Relaxed surfaces of Mg2BiN (P63/mmc)

Miller indices refer to the conventional cell with roughly a = 3.3 Å, c = 14.8 Å. A slab's termination, or an adsorbate's site, needn't be the most stable one. Unless it was free, the lattice is the bulk crystal's, which may come from another functional.

A (0001) slab (2 Bi, 4 Mg and 2 N atoms), relaxed in RPBE with the first 3 atoms held:
8
Lattice="3.3558 0 0 -1.6779 2.9062 0 0 0 26.8858" pbc="T T F"
Bi 1.678 0.969 12.055
Mg 0 1.937 14.831
N 0 0 15.855
Mg 1.678 0.969 7.366
N 0 0 8.256
Mg 0 1.937 9.424
Mg 1.678 0.969 16.897
Bi 0 1.937 19.729

A (0001) slab with H added as an adsorbate (6 Bi, 1 H, 12 Mg and 6 N atoms), relaxed in RPBE with the first 15 atoms held:
25
Lattice="0 5.8124 0 -5.0337 2.9062 0 0 0 26.8858" pbc="T T F"
Bi -3.356 1.937 5.906
Bi 0 1.937 5.906
Bi -1.678 4.844 5.906
Mg -1.678 0.969 8.739
Mg -3.356 3.875 8.739
Mg 0 3.875 8.739
N 0 0 9.78
N -1.678 2.906 9.78
N -3.356 5.812 9.78
Mg -3.356 1.937 10.805
Mg 0 1.937 10.805
Mg -1.678 4.844 10.805
Bi -1.678 0.969 13.581
Bi -3.356 3.875 13.581
Bi 0 3.875 13.581
Mg -3.355 1.937 16.139
Mg 0 1.937 16.311
Mg -1.677 4.844 16.311
N -0.052 0.03 17.386
N -1.625 2.936 17.385
N -3.355 5.752 17.385
Mg -1.81 1.045 18.304
Mg -3.355 3.723 18.304
Mg -4.902 6.857 18.304
H -3.353 1.936 19.602

A (0001) slab with H added as an adsorbate (6 Bi, 1 H, 12 Mg and 6 N atoms), relaxed in RPBE with the first 15 atoms held:
25
Lattice="0 5.8124 0 -5.0337 2.9062 0 0 0 26.8858" pbc="T T F"
Bi -3.356 1.937 5.906
Bi 0 1.937 5.906
Bi -1.678 4.844 5.906
Mg -1.678 0.969 8.739
Mg -3.356 3.875 8.739
Mg 0 3.875 8.739
N 0 0 9.78
N -1.678 2.906 9.78
N -3.356 5.812 9.78
Mg -3.356 1.937 10.805
Mg 0 1.937 10.805
Mg -1.678 4.844 10.805
Bi -1.678 0.969 13.581
Bi -3.356 3.875 13.581
Bi 0 3.875 13.581
Mg -3.358 1.979 16.237
Mg -5.003 4.826 16.231
Mg -1.715 4.825 16.237
N -1.67 2.901 17.393
N -3.357 5.832 17.372
N -0.018 5.803 17.372
Mg -1.676 0.968 18.212
Mg -5.032 6.781 18.212
Mg -3.37 3.883 18.41
H -3.471 3.942 20.206

A (0001) slab (2 Bi, 4 Mg and 2 N atoms), relaxed in r2SCAN with the first 3 atoms held:
8
Lattice="3.3049 0 0 -1.6524 2.8621 0 0 0 26.6129" pbc="T T F"
Bi 0 1.908 11.949
Mg 1.652 0.954 14.664
N 0 0 15.666
Mg 0 1.908 7.361
N 0 0 8.251
Mg 1.652 0.954 9.379
Mg 0 1.908 16.688
Bi 1.652 0.954 19.459

A (10-10) slab (8 Bi, 16 Mg and 8 N atoms), relaxed in r2SCAN with the first 16 atoms held:
32
Lattice="3.3049 0 0 0 14.8677 0 0 0 26.8624" pbc="T T F"
Mg 1.652 1.002 11.046
Mg 1.652 6.432 11.046
Bi 1.652 11.151 11.046
N 0 0 12
N 0 7.434 12
Bi 1.652 3.717 12.954
Mg 1.652 8.436 12.954
Mg 1.652 13.866 12.954
Mg 0 1.002 13.908
Mg 0 6.432 13.908
Bi 0 11.151 13.908
N 1.652 0 14.862
N 1.652 7.434 14.862
Bi 0 3.717 15.816
Mg 0 8.436 15.816
Mg 0 13.866 15.816
Bi 3.299 3.717 6.846
Mg 3.303 0.979 8.338
Mg 3.303 6.455 8.338
N 1.651 0.065 9.189
N 1.651 7.369 9.189
Bi 3.302 3.717 9.94
Mg 0 8.434 10.094
Mg 0 13.867 10.094
Mg 1.653 1 16.768
Mg 1.653 6.434 16.768
Bi 1.655 11.151 16.923
N 0.001 7.499 17.674
N 0.001 14.803 17.674
Mg 1.654 8.413 18.524
Mg 1.654 13.889 18.524
Bi 1.658 11.151 20.016

A (20-21) slab (16 Bi, 32 Mg and 16 N atoms), relaxed in r2SCAN with the first 28 atoms held:
64
Lattice="3.3049 0 0 1.6524 29.8728 0 0 0 27.7323" pbc="T T F"
Mg 1.652 20.744 11.503
Bi 1.652 3.06 11.718
N 3.305 14.251 11.837
Bi 1.652 25.442 11.956
Mg 1.652 7.757 12.17
Mg 3.305 0.266 12.408
N 3.305 21.651 12.549
Mg 1.652 13.162 12.69
Mg 3.305 5.671 12.928
Bi 1.652 17.859 13.143
N 3.305 29.05 13.261
Bi 3.305 10.368 13.38
Mg 1.652 22.557 13.595
Mg 3.305 15.066 13.832
N 1.652 6.577 13.973
Mg 1.652 27.961 14.115
Mg 3.305 20.47 14.352
Bi 3.305 2.786 14.567
N 1.652 13.977 14.686
Bi 3.305 25.168 14.804
Mg 3.305 7.483 15.019
Mg 3.305 29.865 15.257
N 1.652 21.376 15.398
Mg 3.305 12.888 15.539
Mg 1.652 5.397 15.777
Bi 3.305 17.585 15.991
N 1.652 28.776 16.11
Bi 1.652 10.094 16.229
Bi 3.303 18.525 7.069
Mg 3.304 5.64 7.741
Bi 1.66 2.968 8.318
Mg 3.305 15.688 8.324
N 1.651 6.671 8.432
Mg 3.306 21.081 8.808
N 1.652 14.691 9.073
Mg 3.304 7.781 9.265
Mg 1.653 0.361 9.667
Mg 3.304 13.525 9.802
N 1.653 21.89 9.755
Bi 3.303 10.594 10.229
Bi 3.304 18.213 10.152
Mg 1.652 5.784 10.314
N 1.653 29.313 10.49
Mg 3.305 22.844 10.765
Mg 1.652 15.374 11.051
N 3.304 6.797 11.176
Mg 3.305 28.197 11.315
Mg 3.305 22.311 16.397
Mg 1.652 14.802 16.668
N 3.305 6.413 16.765
Mg 3.306 27.696 16.925
Mg 1.653 20.223 17.193
Bi 1.649 2.565 17.398
N 3.305 13.663 17.469
Mg 1.653 7.198 17.693
Bi 1.654 24.893 17.81
Mg 1.653 29.624 18.068
Mg 1.652 12.669 18.215
N 3.305 21.201 18.179
N 3.306 28.45 18.875
Mg 1.652 22.026 19.112
Bi 1.652 9.823 19.288
Mg 1.653 27.488 19.633
Bi 1.656 24.595 20.88
